Relaxed structures from a DFT study of Ge at the Σ5 (210)[001] symmetric tilt grain boundary in fcc Cu

They can include metastable forms and reference structures, such as a clean host or a free molecule. Learned potentials proposed many of the starting structures, and made any amorphous part.

A periodic cell (Cu107Ge), relaxed in r2SCAN:
108
Lattice="10.727 0 0 0 10.727 0 0 0 10.727" pbc="T T T"
Cu 0.018 -0.001 0
Cu 3.555 0.001 0
Ge 7.154 -0.001 0.001
Cu 1.786 1.793 0
Cu 5.347 1.804 0
Cu 8.955 1.804 0
Cu 0.003 3.58 0
Cu 3.571 3.579 0
Cu 7.151 3.594 0
Cu 1.788 5.363 0
Cu 5.357 5.363 0
Cu 8.944 5.363 0
Cu 0.004 7.147 0
Cu 3.57 7.146 0
Cu 7.149 7.132 0.001
Cu 1.788 8.933 0
Cu 5.344 8.923 0
Cu 8.956 8.922 0.001
Cu 1.787 0 1.793
Cu 5.346 0.001 1.805
Cu 0.005 1.792 1.793
Cu 3.569 1.792 1.792
Cu 7.151 1.804 1.805
Cu 1.786 3.578 1.79
Cu 5.36 3.58 1.792
Cu 8.943 3.582 1.791
Cu 0.002 5.364 1.79
Cu 3.573 5.363 1.791
Cu 7.151 5.364 1.793
Cu 1.788 7.148 1.791
Cu 5.358 7.146 1.792
Cu 8.943 7.146 1.792
Cu 0.006 8.934 1.792
Cu 3.57 8.936 1.792
Cu 7.149 8.922 1.804
Cu 8.956 10.726 1.807
Cu 0.005 -0.001 3.58
Cu 3.571 0 3.58
Cu 7.15 -0.001 3.596
Cu 1.788 1.79 3.578
Cu 5.359 1.792 3.581
Cu 8.943 1.792 3.582
Cu 0.002 3.579 3.578
Cu 3.572 3.579 3.579
Cu 7.151 3.58 3.58
Cu 1.788 5.363 3.577
Cu 5.361 5.363 3.578
Cu 8.941 5.364 3.578
Cu 0.003 7.148 3.578
Cu 3.572 7.148 3.579
Cu 7.15 7.147 3.58
Cu 1.788 8.936 3.579
Cu 5.358 8.935 3.581
Cu 8.942 8.934 3.581
Cu 1.788 0 5.364
Cu 5.357 0 5.364
Cu 8.944 -0.001 5.363
Cu 0.002 1.791 5.363
Cu 3.572 1.79 5.364
Cu 7.151 1.793 5.363
Cu 1.787 3.578 5.363
Cu 5.36 3.578 5.364
Cu 8.941 3.578 5.363
Cu 0.001 5.363 5.363
Cu 3.574 5.363 5.363
Cu 7.151 5.363 5.363
Cu 1.787 7.149 5.364
Cu 5.361 7.148 5.364
Cu 8.941 7.148 5.363
Cu 0.002 8.936 5.363
Cu 3.573 8.936 5.364
Cu 7.15 8.933 5.363
Cu 0.004 0 7.146
Cu 3.571 0 7.148
Cu 7.151 0 7.131
Cu 1.787 1.791 7.149
Cu 5.359 1.792 7.146
Cu 8.943 1.792 7.145
Cu 0.003 3.579 7.149
Cu 3.572 3.578 7.148
Cu 7.151 3.58 7.147
Cu 5.361 5.363 7.149
Cu 8.941 5.363 7.149
Cu 0.003 7.148 7.148
Cu 3.572 7.148 7.149
Cu 7.151 7.147 7.147
Cu 1.787 8.936 7.149
Cu 5.359 8.935 7.147
Cu 8.942 8.934 7.146
Cu 1.788 5.363 7.15
Cu 1.786 0 8.934
Cu 5.348 0 8.924
Cu 8.956 0 8.92
Cu 0.003 1.792 8.935
Cu 3.57 1.792 8.935
Cu 7.152 1.804 8.923
Cu 1.787 3.578 8.937
Cu 5.36 3.579 8.935
Cu 8.943 3.581 8.936
Cu 0.002 5.363 8.937
Cu 3.573 5.363 8.937
Cu 7.151 5.364 8.934
Cu 1.788 7.148 8.936
Cu 5.358 7.146 8.936
Cu 8.943 7.146 8.935
Cu 0.004 8.934 8.935
Cu 3.57 8.935 8.934
Cu 7.151 8.922 8.923

A periodic cell (Cu108Ge), relaxed in r2SCAN:
109
Lattice="10.727 0 0 0 10.727 0 0 0 10.727" pbc="T T T"
Cu 0.061 0.006 0.061
Cu 3.51 0.005 0.061
Cu 5.406 0.012 1.786
Cu 8.894 0.013 1.786
Ge 1.786 1.064 1.785
Cu 7.149 1.821 1.787
Cu 3.851 1.96 1.786
Cu 10.45 1.962 1.789
Cu 1.788 3.598 1.786
Cu 5.444 3.675 1.787
Cu 8.855 3.674 1.788
Cu 3.579 5.381 1.785
Cu 7.149 5.382 1.787
Cu 10.722 5.379 1.788
Cu 5.441 7.087 1.786
Cu 8.859 7.085 1.786
Cu 1.785 7.182 1.786
Cu 3.847 8.797 1.785
Cu 10.451 8.797 1.785
Cu 7.152 8.936 1.786
Cu 1.786 9.653 1.788
Cu 0.062 0.005 3.512
Cu 3.511 0.003 3.511
Cu 7.151 0.015 3.586
Cu 5.4 1.806 3.617
Cu 8.899 1.807 3.618
Cu 3.611 3.633 3.611
Cu 7.149 3.601 3.608
Cu 10.688 3.633 3.614
Cu 1.786 5.381 3.579
Cu 5.383 5.385 3.603
Cu 8.917 5.385 3.604
Cu 3.604 7.136 3.604
Cu 10.695 7.138 3.605
Cu 7.15 7.167 3.605
Cu 5.397 8.955 3.612
Cu 8.904 8.955 3.615
Cu 1.786 8.798 3.849
Cu 1.785 1.959 3.851
Cu 1.786 0.012 5.407
Cu 5.352 0.016 5.352
Cu 8.948 0.016 5.353
Cu 3.616 1.807 5.401
Cu 7.15 1.794 5.383
Cu 10.685 1.807 5.403
Cu 5.382 3.595 5.382
Cu 8.916 3.595 5.383
Cu 1.787 3.673 5.445
Cu 3.603 5.384 5.383
Cu 7.149 5.385 5.382
Cu 10.696 5.384 5.383
Cu 1.786 7.087 5.442
Cu 5.38 7.171 5.38
Cu 8.92 7.17 5.381
Cu 3.614 8.956 5.397
Cu 7.15 8.966 5.381
Cu 10.685 8.955 5.398
Cu 3.585 0.015 7.149
Cu 1.787 1.82 7.149
Cu 5.382 1.794 7.149
Cu 8.918 1.795 7.149
Cu 3.607 3.601 7.149
Cu 7.149 3.589 7.149
Cu 10.693 3.601 7.15
Cu 1.787 5.382 7.15
Cu 5.382 5.385 7.15
Cu 8.918 5.383 7.15
Cu 3.605 7.167 7.15
Cu 7.15 0.016 7.15
Cu 10.714 0.017 7.151
Cu 7.15 7.176 7.15
Cu 10.695 7.166 7.151
Cu 1.785 8.937 7.15
Cu 5.382 8.966 7.15
Cu 8.918 8.967 7.15
Cu 1.786 0.015 8.893
Cu 5.351 0.017 8.946
Cu 8.948 0.018 8.948
Cu 3.616 1.807 8.897
Cu 7.15 1.795 8.917
Cu 10.685 1.807 8.898
Cu 5.382 3.595 8.916
Cu 8.917 3.595 8.917
Cu 1.788 3.673 8.854
Cu 3.603 5.385 8.915
Cu 7.15 5.383 8.918
Cu 10.697 5.383 8.916
Cu 1.786 7.085 8.858
Cu 5.381 7.17 8.92
Cu 8.92 7.169 8.92
Cu 3.614 8.956 8.903
Cu 7.15 8.967 8.918
Cu 10.686 8.956 8.903
Cu 1.788 1.962 10.449
Cu 1.786 8.799 10.451
Cu 7.15 0.017 10.713
Cu 5.401 1.807 10.683
Cu 8.899 1.808 10.684
Cu 3.612 3.633 10.687
Cu 7.149 3.6 10.693
Cu 10.69 3.632 10.689
Cu 1.787 5.379 10.721
Cu 5.383 5.384 10.695
Cu 8.917 5.383 10.697
Cu 3.604 7.137 10.693
Cu 10.695 7.134 10.695
Cu 7.15 7.166 10.694
Cu 5.397 8.956 10.685
Cu 8.903 8.956 10.685

A periodic cell (Cu179Ge), relaxed in r2SCAN with the first 30 atoms held:
180
Lattice="10.727 0 0 3.5757 7.9954 0 0 0 24.6857" pbc="T T T"
Cu 2.682 3.903 0
Cu 6.257 3.903 0
Cu 9.833 3.903 0
Cu 4.47 7.901 0
Cu 8.045 7.901 0
Cu 11.621 7.901 0
Cu 4.47 2.358 1.133
Cu 8.045 2.358 1.133
Cu 11.621 2.358 1.133
Cu 6.257 6.355 1.133
Cu 9.833 6.355 1.133
Cu 13.409 6.355 1.133
Cu 2.682 0.771 1.672
Cu 6.257 0.771 1.672
Cu 9.833 0.771 1.672
Cu 4.47 4.769 1.672
Cu 8.045 4.769 1.672
Cu 11.621 4.769 1.672
Cu 2.682 0.771 23.013
Cu 6.257 0.771 23.013
Cu 9.833 0.771 23.013
Cu 4.47 4.769 23.013
Cu 8.045 4.769 23.013
Cu 11.621 4.769 23.013
Cu 4.47 2.358 23.553
Cu 8.045 2.358 23.553
Cu 11.621 2.358 23.553
Cu 6.257 6.355 23.553
Cu 9.833 6.355 23.553
Cu 13.409 6.355 23.553
Cu 2.682 3.205 2.559
Cu 6.258 3.205 2.559
Cu 9.833 3.205 2.56
Cu 4.469 7.203 2.56
Cu 8.045 7.201 2.56
Cu 11.621 7.202 2.56
Cu 0.893 1.565 3.401
Cu 4.469 1.564 3.399
Cu 8.045 1.565 3.4
Cu 2.682 5.563 3.401
Cu 6.257 5.563 3.4
Cu 9.833 5.563 3.401
Cu 4.47 3.982 4.152
Cu 8.044 3.98 4.151
Cu 11.621 3.98 4.154
Cu 6.258 7.978 4.154
Cu 9.834 7.978 4.152
Cu 13.407 7.978 4.154
Cu 2.683 2.381 4.961
Cu 6.256 2.381 4.96
Cu 9.831 2.381 4.962
Cu 4.469 6.38 4.965
Cu 8.045 6.379 4.963
Cu 11.62 6.378 4.964
Cu 0.892 0.774 5.776
Cu 4.47 0.775 5.775
Cu 8.043 0.775 5.776
Cu 2.682 4.774 5.776
Cu 6.257 4.774 5.776
Cu 9.83 4.772 5.774
Cu 4.471 3.176 6.55
Cu 8.041 3.175 6.549
Cu 11.621 3.173 6.554
Cu 6.259 7.172 6.553
Cu 9.832 7.172 6.551
Cu 13.405 7.171 6.554
Cu 2.683 1.571 7.363
Cu 6.257 1.571 7.363
Cu 9.829 1.569 7.364
Cu 4.47 5.564 7.367
Cu 8.044 5.568 7.364
Cu 11.617 5.566 7.363
Cu 2.683 3.971 8.174
Cu 6.259 3.972 8.175
Cu 9.826 3.97 8.17
Cu 4.47 7.958 8.162
Cu 8.045 7.969 8.173
Cu 11.617 7.965 8.177
Cu 4.474 2.391 8.931
Cu 8.041 2.387 8.931
Cu 11.618 2.395 8.926
Cu 6.262 6.385 8.932
Cu 9.827 6.385 8.932
Cu 13.405 6.383 8.931
Cu 9.816 0.745 9.771
Cu 2.696 0.754 9.768
Cu 6.254 0.751 9.765
Cu 4.471 4.752 9.776
Cu 8.047 4.75 9.77
Cu 11.613 4.768 9.762
Cu 4.472 7.161 10.65
Cu 2.695 3.2 10.659
Cu 6.26 3.198 10.653
Cu 9.814 3.195 10.66
Cu 8.05 7.192 10.656
Cu 11.61 7.185 10.663
Ge 0.893 1.586 11.218
Cu 4.493 1.608 11.212
Cu 8.018 1.597 11.212
Cu 2.673 5.6 11.208
Cu 6.269 5.6 11.209
Cu 9.826 5.599 11.211
Cu 6.251 0.044 12.347
Cu 8.041 4.045 12.345
Cu 4.474 4.057 12.342
Cu 2.715 0.021 12.36
Cu 9.803 0.018 12.359
Cu 11.619 4.073 12.359
Cu 0.894 1.608 13.492
Cu 4.471 1.603 13.482
Cu 8.04 1.596 13.482
Cu 2.686 5.6 13.477
Cu 6.256 5.603 13.478
Cu 9.826 5.594 13.478
Cu 2.694 3.198 14.04
Cu 6.257 3.191 14.021
Cu 9.817 3.194 14.042
Cu 4.469 7.186 14.048
Cu 8.046 7.189 14.029
Cu 11.616 7.183 14.024
Cu 2.687 0.759 14.923
Cu 6.256 0.755 14.916
Cu 9.824 0.755 14.921
Cu 4.474 4.757 14.915
Cu 8.039 4.756 14.915
Cu 11.619 4.751 14.911
Cu 9.831 6.391 15.749
Cu 4.474 2.395 15.755
Cu 8.039 2.395 15.754
Cu 11.619 2.395 15.755
Cu 6.26 6.394 15.755
Cu 13.404 6.39 15.752
Cu 2.682 3.975 16.509
Cu 6.257 3.976 16.509
Cu 9.829 3.975 16.51
Cu 4.468 7.975 16.509
Cu 8.048 7.972 16.513
Cu 11.616 7.97 16.51
Cu 2.684 1.579 17.321
Cu 6.257 1.576 17.321
Cu 9.829 1.578 17.32
Cu 4.469 5.576 17.317
Cu 8.046 5.575 17.319
Cu 11.618 5.572 17.315
Cu 4.471 3.183 18.133
Cu 8.043 3.182 18.134
Cu 11.62 3.182 18.132
Cu 6.258 7.181 18.131
Cu 9.833 7.176 18.135
Cu 13.407 7.179 18.13
Cu 0.893 0.781 18.907
Cu 4.471 0.78 18.909
Cu 8.043 0.779 18.908
Cu 2.681 4.777 18.906
Cu 6.257 4.779 18.907
Cu 9.832 4.776 18.908
Cu 2.682 2.386 19.722
Cu 6.256 2.385 19.723
Cu 9.832 2.385 19.722
Cu 4.47 6.383 19.72
Cu 8.044 6.383 19.722
Cu 11.622 6.38 19.72
Cu 4.47 3.984 20.532
Cu 8.045 3.983 20.533
Cu 11.621 3.983 20.532
Cu 6.257 7.982 20.531
Cu 9.833 7.98 20.534
Cu 13.408 7.981 20.531
Cu 0.895 1.566 21.284
Cu 4.47 1.566 21.285
Cu 8.045 1.565 21.285
Cu 2.683 5.563 21.284
Cu 6.257 5.564 21.284
Cu 9.833 5.564 21.283
Cu 2.682 3.205 22.125
Cu 6.258 3.205 22.126
Cu 9.833 3.205 22.125
Cu 4.47 7.203 22.124
Cu 8.045 7.202 22.126
Cu 11.621 7.202 22.125

A periodic cell (Cu179Ge), relaxed in r2SCAN with the first 30 atoms held:
180
Lattice="10.727 0 0 3.5757 7.9954 0 0 0 24.6857" pbc="T T T"
Cu 2.682 3.903 0
Cu 6.257 3.903 0
Cu 9.833 3.903 0
Cu 4.47 7.901 0
Cu 8.045 7.901 0
Cu 11.621 7.901 0
Cu 4.47 2.358 1.133
Cu 8.045 2.358 1.133
Cu 11.621 2.358 1.133
Cu 6.257 6.355 1.133
Cu 9.833 6.355 1.133
Cu 13.409 6.355 1.133
Cu 2.682 0.771 1.672
Cu 6.257 0.771 1.672
Cu 9.833 0.771 1.672
Cu 4.47 4.769 1.672
Cu 8.045 4.769 1.672
Cu 11.621 4.769 1.672
Cu 2.682 0.771 23.013
Cu 6.257 0.771 23.013
Cu 9.833 0.771 23.013
Cu 4.47 4.769 23.013
Cu 8.045 4.769 23.013
Cu 11.621 4.769 23.013
Cu 4.47 2.358 23.553
Cu 8.045 2.358 23.553
Cu 11.621 2.358 23.553
Cu 6.257 6.355 23.553
Cu 9.833 6.355 23.553
Cu 13.409 6.355 23.553
Cu 2.682 3.206 2.559
Cu 6.258 3.205 2.559
Cu 9.833 3.206 2.559
Cu 4.469 7.202 2.561
Cu 8.046 7.202 2.56
Cu 11.621 7.202 2.56
Cu 0.892 1.566 3.401
Cu 4.47 1.565 3.4
Cu 8.045 1.566 3.4
Cu 2.682 5.564 3.401
Cu 6.257 5.564 3.401
Cu 9.832 5.563 3.402
Cu 4.469 3.983 4.153
Cu 8.045 3.982 4.153
Cu 11.62 3.981 4.152
Cu 6.257 7.979 4.154
Cu 9.834 7.979 4.153
Cu 13.407 7.979 4.152
Cu 2.682 2.383 4.961
Cu 6.258 2.384 4.961
Cu 9.831 2.383 4.961
Cu 4.469 6.38 4.965
Cu 8.044 6.38 4.964
Cu 11.621 6.38 4.964
Cu 0.891 0.776 5.775
Cu 4.471 0.777 5.774
Cu 8.044 0.777 5.774
Cu 2.678 4.774 5.777
Cu 6.257 4.775 5.779
Cu 9.834 4.774 5.778
Cu 11.618 3.176 6.55
Cu 4.471 3.178 6.551
Cu 8.045 3.178 6.552
Cu 6.257 7.175 6.553
Cu 9.834 7.173 6.551
Cu 13.407 7.174 6.551
Cu 2.681 1.574 7.357
Cu 6.259 1.574 7.361
Cu 9.829 1.573 7.362
Cu 4.466 5.567 7.365
Cu 8.047 5.567 7.367
Cu 11.618 5.569 7.369
Cu 2.678 3.969 8.173
Cu 6.258 3.969 8.178
Cu 9.831 3.971 8.178
Cu 4.463 7.968 8.171
Cu 8.05 7.97 8.17
Cu 11.619 7.97 8.172
Cu 4.471 2.39 8.929
Cu 8.046 2.391 8.932
Cu 11.615 2.389 8.929
Cu 6.258 6.38 8.922
Cu 9.833 6.388 8.933
Cu 13.404 6.387 8.933
Cu 2.68 0.761 9.734
Cu 6.262 0.761 9.768
Cu 9.826 0.757 9.768
Cu 4.466 4.748 9.771
Cu 8.046 4.745 9.777
Cu 11.617 4.748 9.771
Cu 2.678 3.2 10.643
Cu 4.449 7.18 10.635
Cu 8.063 7.184 10.636
Cu 6.253 3.189 10.668
Cu 9.837 3.187 10.666
Cu 11.618 7.187 10.652
Cu 0.89 1.598 11.203
Cu 4.468 1.605 11.204
Cu 8.045 1.605 11.207
Cu 2.674 5.598 11.208
Cu 6.256 5.591 11.204
Cu 9.836 5.597 11.208
Ge 2.684 0.041 12.343
Cu 9.801 0.046 12.34
Cu 6.286 0.053 12.342
Cu 4.461 4.048 12.343
Cu 11.623 4.044 12.342
Cu 8.05 4.051 12.342
Cu 0.89 1.602 13.483
Cu 4.471 1.608 13.483
Cu 8.047 1.608 13.476
Cu 2.674 5.599 13.477
Cu 6.259 5.597 13.483
Cu 9.838 5.601 13.476
Cu 2.677 3.201 14.04
Cu 6.254 3.193 14.015
Cu 9.837 3.19 14.017
Cu 4.447 7.182 14.047
Cu 8.066 7.188 14.049
Cu 11.619 7.19 14.031
Cu 6.264 0.764 14.916
Cu 9.825 0.76 14.917
Cu 8.049 4.749 14.909
Cu 4.467 4.752 14.912
Cu 11.617 4.751 14.914
Cu 2.68 0.764 14.95
Cu 4.473 2.395 15.756
Cu 8.045 2.395 15.752
Cu 11.613 2.393 15.756
Cu 6.258 6.385 15.763
Cu 9.834 6.392 15.751
Cu 13.404 6.389 15.752
Cu 2.679 3.971 16.51
Cu 6.259 3.973 16.504
Cu 9.831 3.973 16.508
Cu 4.461 7.971 16.514
Cu 8.052 7.973 16.514
Cu 11.62 7.972 16.513
Cu 2.681 1.577 17.326
Cu 6.261 1.577 17.323
Cu 9.829 1.576 17.323
Cu 4.466 5.569 17.318
Cu 8.049 5.572 17.317
Cu 11.619 5.57 17.316
Cu 4.471 3.18 18.133
Cu 8.045 3.181 18.133
Cu 11.617 3.178 18.136
Cu 6.257 7.179 18.133
Cu 9.835 7.176 18.135
Cu 13.405 7.175 18.134
Cu 0.891 0.777 18.911
Cu 4.472 0.779 18.909
Cu 8.044 0.778 18.911
Cu 2.679 4.773 18.908
Cu 6.258 4.776 18.904
Cu 9.835 4.775 18.908
Cu 2.682 2.383 19.723
Cu 6.258 2.385 19.724
Cu 9.831 2.383 19.724
Cu 4.469 6.38 19.72
Cu 8.045 6.382 19.72
Cu 11.62 6.379 19.722
Cu 4.47 3.982 20.532
Cu 8.046 3.984 20.532
Cu 11.62 3.982 20.534
Cu 6.257 7.981 20.532
Cu 9.834 7.98 20.534
Cu 13.408 7.979 20.534
Cu 0.894 1.565 21.285
Cu 4.471 1.565 21.285
Cu 8.044 1.565 21.287
Cu 2.683 5.562 21.285
Cu 6.258 5.563 21.283
Cu 9.832 5.563 21.284
Cu 2.683 3.203 22.126
Cu 6.258 3.206 22.126
Cu 9.833 3.205 22.127
Cu 4.47 7.202 22.125
Cu 8.045 7.203 22.125
Cu 11.621 7.201 22.126

A periodic cell (Cu179Ge), relaxed in r2SCAN with the first 30 atoms held:
180
Lattice="10.727 0 0 3.5757 7.9954 0 0 0 24.6857" pbc="T T T"
Cu 2.682 3.903 0
Cu 6.257 3.903 0
Cu 9.833 3.903 0
Cu 4.47 7.901 0
Cu 8.045 7.901 0
Cu 11.621 7.901 0
Cu 4.47 2.358 1.133
Cu 8.045 2.358 1.133
Cu 11.621 2.358 1.133
Cu 6.257 6.355 1.133
Cu 9.833 6.355 1.133
Cu 13.409 6.355 1.133
Cu 2.682 0.771 1.672
Cu 6.257 0.771 1.672
Cu 9.833 0.771 1.672
Cu 4.47 4.769 1.672
Cu 8.045 4.769 1.672
Cu 11.621 4.769 1.672
Cu 2.682 0.771 23.013
Cu 6.257 0.771 23.013
Cu 9.833 0.771 23.013
Cu 4.47 4.769 23.013
Cu 8.045 4.769 23.013
Cu 11.621 4.769 23.013
Cu 4.47 2.358 23.553
Cu 8.045 2.358 23.553
Cu 11.621 2.358 23.553
Cu 6.257 6.355 23.553
Cu 9.833 6.355 23.553
Cu 13.409 6.355 23.553
Cu 2.682 3.203 2.56
Cu 6.257 3.203 2.56
Cu 9.833 3.203 2.561
Cu 4.47 7.202 2.559
Cu 8.045 7.2 2.559
Cu 11.621 7.202 2.56
Cu 0.894 1.563 3.401
Cu 4.47 1.563 3.401
Cu 8.044 1.564 3.402
Cu 2.683 5.562 3.399
Cu 6.256 5.561 3.399
Cu 9.834 5.561 3.401
Cu 4.469 3.978 4.151
Cu 8.044 3.978 4.153
Cu 11.622 3.978 4.153
Cu 6.259 7.975 4.151
Cu 9.831 7.975 4.152
Cu 13.408 7.977 4.154
Cu 2.683 2.377 4.964
Cu 6.256 2.377 4.964
Cu 9.832 2.378 4.963
Cu 4.469 6.378 4.961
Cu 8.044 6.375 4.962
Cu 11.622 6.377 4.962
Cu 0.896 0.771 5.776
Cu 4.468 0.77 5.777
Cu 8.041 0.769 5.777
Cu 2.684 4.77 5.773
Cu 6.253 4.77 5.773
Cu 9.832 4.768 5.775
Cu 4.47 3.172 6.551
Cu 8.042 3.171 6.553
Cu 11.623 3.172 6.552
Cu 6.257 7.169 6.552
Cu 9.831 7.166 6.55
Cu 13.41 7.168 6.553
Cu 2.685 1.565 7.365
Cu 6.251 1.562 7.367
Cu 9.833 1.56 7.357
Cu 4.471 5.568 7.363
Cu 8.04 5.564 7.361
Cu 11.622 5.566 7.362
Cu 2.689 3.97 8.174
Cu 6.25 3.967 8.174
Cu 9.831 3.966 8.17
Cu 4.473 7.965 8.177
Cu 8.041 7.961 8.179
Cu 11.618 7.961 8.178
Cu 4.469 2.383 8.935
Cu 8.023 2.376 8.919
Cu 11.64 2.382 8.919
Cu 6.257 6.382 8.933
Cu 9.828 6.388 8.926
Cu 13.412 6.385 8.933
Cu 6.252 0.743 9.78
Cu 9.834 0.734 9.77
Cu 2.682 0.75 9.774
Cu 4.47 4.756 9.77
Cu 8.028 4.757 9.761
Cu 11.636 4.764 9.761
Cu 2.705 3.193 10.663
Cu 6.232 3.185 10.662
Ge 9.833 3.198 10.735
Cu 4.474 7.189 10.662
Cu 8.034 7.184 10.666
Cu 11.626 7.188 10.664
Cu 0.903 1.6 11.213
Cu 4.464 1.589 11.213
Cu 8.036 1.597 11.212
Cu 2.689 5.603 11.212
Cu 6.251 5.596 11.213
Cu 9.831 5.624 11.212
Cu 6.261 0.046 12.342
Cu 2.672 0.056 12.346
Cu 4.47 4.048 12.348
Cu 9.837 0.021 12.36
Cu 8.02 4.055 12.371
Cu 11.644 4.056 12.37
Cu 0.899 1.594 13.491
Cu 4.469 1.597 13.48
Cu 8.037 1.589 13.489
Cu 2.685 5.591 13.482
Cu 6.253 5.595 13.481
Cu 9.831 5.604 13.488
Cu 2.684 3.184 14.026
Cu 6.254 3.184 14.025
Cu 4.47 7.183 14.028
Cu 8.04 7.184 14.017
Cu 11.621 7.181 14.026
Cu 9.83 3.185 14.055
Cu 2.686 0.748 14.916
Cu 6.251 0.745 14.915
Cu 9.832 0.749 14.914
Cu 4.47 4.75 14.916
Cu 8.04 4.753 14.917
Cu 11.622 4.752 14.917
Cu 4.469 2.39 15.751
Cu 8.04 2.391 15.754
Cu 11.622 2.392 15.755
Cu 6.256 6.388 15.754
Cu 9.83 6.388 15.758
Cu 13.409 6.387 15.755
Cu 2.683 3.971 16.509
Cu 6.254 3.97 16.51
Cu 9.832 3.974 16.512
Cu 4.47 7.97 16.508
Cu 8.044 7.966 16.51
Cu 11.619 7.967 16.506
Cu 2.683 1.572 17.317
Cu 6.255 1.571 17.316
Cu 9.832 1.573 17.317
Cu 4.47 5.571 17.32
Cu 8.043 5.571 17.32
Cu 11.621 5.571 17.32
Cu 4.469 3.177 18.133
Cu 8.044 3.178 18.132
Cu 11.621 3.179 18.132
Cu 6.256 7.175 18.134
Cu 9.833 7.175 18.135
Cu 13.409 7.177 18.131
Cu 0.894 0.777 18.906
Cu 4.469 0.776 18.907
Cu 8.044 0.776 18.906
Cu 2.683 4.775 18.907
Cu 6.256 4.774 18.909
Cu 9.832 4.775 18.908
Cu 2.681 2.382 19.721
Cu 6.257 2.381 19.721
Cu 9.833 2.382 19.721
Cu 4.468 6.381 19.722
Cu 8.044 6.379 19.723
Cu 11.622 6.379 19.721
Cu 4.469 3.981 20.532
Cu 8.045 3.981 20.532
Cu 11.621 3.982 20.531
Cu 6.257 7.98 20.532
Cu 9.833 7.978 20.533
Cu 13.409 7.98 20.531
Cu 0.894 1.565 21.285
Cu 4.47 1.564 21.284
Cu 8.046 1.563 21.284
Cu 2.682 5.562 21.285
Cu 6.257 5.562 21.285
Cu 9.834 5.561 21.284
Cu 2.682 3.204 22.125
Cu 6.257 3.204 22.125
Cu 9.833 3.204 22.125
Cu 4.469 7.202 22.125
Cu 8.045 7.201 22.126
Cu 11.621 7.202 22.124
